Relaxed structures: Ba2CuAuO4

In Ba2CuAuO4, every Ba atom was replaced by Ca, Sr or Pb. Each began in the structure of Ba2CuAuO4, and the atoms and the lattice relaxed within its symmetry.

Ba2CuAuO4 (P4/mmm), spin-polarized, relaxed in mBEEF (VASP):
{"group": "P4/mmm", "cell": {"a": 3.853, "c": 9.304}, "sites": [["Au", "1d", 0.5, 0.5, 0.5], ["Ba", "2g", 0, 0, 0.2174], ["Cu", "1c", 0.5, 0.5, 0], ["O", "2f", 0, 0.5, 0], ["O", "2h", 0.5, 0.5, 0.2905]]}

Ba2CuAuO4 (P4/mmm), spin-polarized, relaxed in HISS (our DFT code):
{"group": "P4/mmm", "cell": {"a": 3.824, "c": 9.234}, "sites": [["Au", "1d", 0.5, 0.5, 0.5], ["Ba", "2g", 0, 0, 0.2134], ["Cu", "1c", 0.5, 0.5, 0], ["O", "2f", 0, 0.5, 0], ["O", "2h", 0.5, 0.5, 0.2904]]}

Ca2CuAuO4 (P4/mmm), unstable to distortion according to a learned potential, relaxed in PBEsol (our DFT code):
{"group": "P4/mmm", "cell": {"a": 3.594, "c": 8.523}, "sites": [["Au", "1d", 0.5, 0.5, 0.5], ["Ca", "2g", 0, 0, 0.2011], ["Cu", "1c", 0.5, 0.5, 0], ["O", "2f", 0, 0.5, 0], ["O", "2h", 0.5, 0.5, 0.2674]]}

Ca2CuAuO4 (P4/mmm), unstable to distortion according to a learned potential, relaxed in mBEEF (VASP):
{"group": "P4/mmm", "cell": {"a": 3.624, "c": 8.68}, "sites": [["Au", "1d", 0.5, 0.5, 0.5], ["Ca", "2g", 0, 0, 0.2046], ["Cu", "1c", 0.5, 0.5, 0], ["O", "2f", 0, 0.5, 0], ["O", "2h", 0.5, 0.5, 0.272]]}

Ca2CuAuO4 (P4/mmm), unstable to distortion according to a learned potential, relaxed in HISS (our DFT code):
{"group": "P4/mmm", "cell": {"a": 3.529, "c": 8.745}, "sites": [["Au", "1d", 0.5, 0.5, 0.5], ["Ca", "2g", 0, 0, 0.2073], ["Cu", "1c", 0.5, 0.5, 0], ["O", "2f", 0, 0.5, 0], ["O", "2h", 0.5, 0.5, 0.2725]]}

Ca2CuAuO4 (P4/mmm), unstable to distortion according to a learned potential, relaxed in HSE06 (our DFT code):
{"group": "P4/mmm", "cell": {"a": 3.555, "c": 8.751}, "sites": [["Au", "1d", 0.5, 0.5, 0.5], ["Ca", "2g", 0, 0, 0.2059], ["Cu", "1c", 0.5, 0.5, 0], ["O", "2f", 0, 0.5, 0], ["O", "2h", 0.5, 0.5, 0.2715]]}

Sr2CuAuO4 (P4/mmm), spin-polarized, unstable to distortion according to a learned potential, relaxed in PBEsol (our DFT code):
{"group": "P4/mmm", "cell": {"a": 3.684, "c": 8.765}, "sites": [["Au", "1d", 0.5, 0.5, 0.5], ["Cu", "1c", 0.5, 0.5, 0], ["O", "2f", 0, 0.5, 0], ["O", "2h", 0.5, 0.5, 0.275], ["Sr", "2g", 0, 0, 0.2112]]}

Pb2CuAuO4 (P4/mmm), unstable to distortion according to a learned potential, relaxed in PBEsol (our DFT code):
{"group": "P4/mmm", "cell": {"a": 3.727, "c": 8.773}, "sites": [["Au", "1d", 0.5, 0.5, 0.5], ["Cu", "1c", 0.5, 0.5, 0], ["O", "2f", 0, 0.5, 0], ["O", "2h", 0.5, 0.5, 0.2765], ["Pb", "2g", 0, 0, 0.2104]]}

Pb2CuAuO4 (P4/mmm), unstable to distortion according to a learned potential, relaxed in mBEEF (VASP):
{"group": "P4/mmm", "cell": {"a": 3.766, "c": 8.861}, "sites": [["Au", "1d", 0.5, 0.5, 0.5], ["Cu", "1c", 0.5, 0.5, 0], ["O", "2f", 0, 0.5, 0], ["O", "2h", 0.5, 0.5, 0.2797], ["Pb", "2g", 0, 0, 0.2103]]}

Pb2CuAuO4 (P4/mmm), unstable to distortion according to a learned potential, relaxed in HISS (our DFT code):
{"group": "P4/mmm", "cell": {"a": 3.673, "c": 8.882}, "sites": [["Au", "1d", 0.5, 0.5, 0.5], ["Cu", "1c", 0.5, 0.5, 0], ["O", "2f", 0, 0.5, 0], ["O", "2h", 0.5, 0.5, 0.277], ["Pb", "2g", 0, 0, 0.2169]]}

Pb2CuAuO4 (P4/mmm), unstable to distortion according to a learned potential, relaxed in HSE06 (our DFT code):
{"group": "P4/mmm", "cell": {"a": 3.703, "c": 8.914}, "sites": [["Au", "1d", 0.5, 0.5, 0.5], ["Cu", "1c", 0.5, 0.5, 0], ["O", "2f", 0, 0.5, 0], ["O", "2h", 0.5, 0.5, 0.2775], ["Pb", "2g", 0, 0, 0.2153]]}

Pb2CuAuO4 (P4/mmm), held on the lattice of Ba2CuAuO4, relaxed in r2SCAN (our DFT code):
{"group": "P4/mmm", "cell": {"a": 3.826, "c": 9.214}, "sites": [["Au", "1d", 0.5, 0.5, 0.5], ["Cu", "1c", 0.5, 0.5, 0], ["O", "2f", 0, 0.5, 0], ["O", "2h", 0.5, 0.5, 0.2853], ["Pb", "2g", 0, 0, 0.203]]}

Pb2CuAuO4 (P4/mmm), held on the lattice of Ba2CuAuO4, relaxed in PBEsol (our DFT code):
{"group": "P4/mmm", "cell": {"a": 3.8, "c": 9.125}, "sites": [["Au", "1d", 0.5, 0.5, 0.5], ["Cu", "1c", 0.5, 0.5, 0], ["O", "2f", 0, 0.5, 0], ["O", "2h", 0.5, 0.5, 0.2853], ["Pb", "2g", 0, 0, 0.2023]]}

Pb2CuAuO4 (P4/mmm), held on the lattice of Ba2CuAuO4, relaxed in mBEEF (VASP):
{"group": "P4/mmm", "cell": {"a": 3.854, "c": 9.304}, "sites": [["Au", "1d", 0.5, 0.5, 0.5], ["Cu", "1c", 0.5, 0.5, 0], ["O", "2f", 0, 0.5, 0], ["O", "2h", 0.5, 0.5, 0.2903], ["Pb", "2g", 0, 0, 0.201]]}

Pb2CuAuO4 (P4/mmm), held on the lattice of Ba2CuAuO4, relaxed in HISS (our DFT code):
{"group": "P4/mmm", "cell": {"a": 3.825, "c": 9.235}, "sites": [["Au", "1d", 0.5, 0.5, 0.5], ["Cu", "1c", 0.5, 0.5, 0], ["O", "2f", 0, 0.5, 0], ["O", "2h", 0.5, 0.5, 0.2841], ["Pb", "2g", 0, 0, 0.2095]]}

Pb2CuAuO4 (P4/mmm), held on the lattice of Ba2CuAuO4, relaxed in HSE06 (our DFT code):
{"group": "P4/mmm", "cell": {"a": 3.842, "c": 9.256}, "sites": [["Au", "1d", 0.5, 0.5, 0.5], ["Cu", "1c", 0.5, 0.5, 0], ["O", "2f", 0, 0.5, 0], ["O", "2h", 0.5, 0.5, 0.2856], ["Pb", "2g", 0, 0, 0.2055]]}
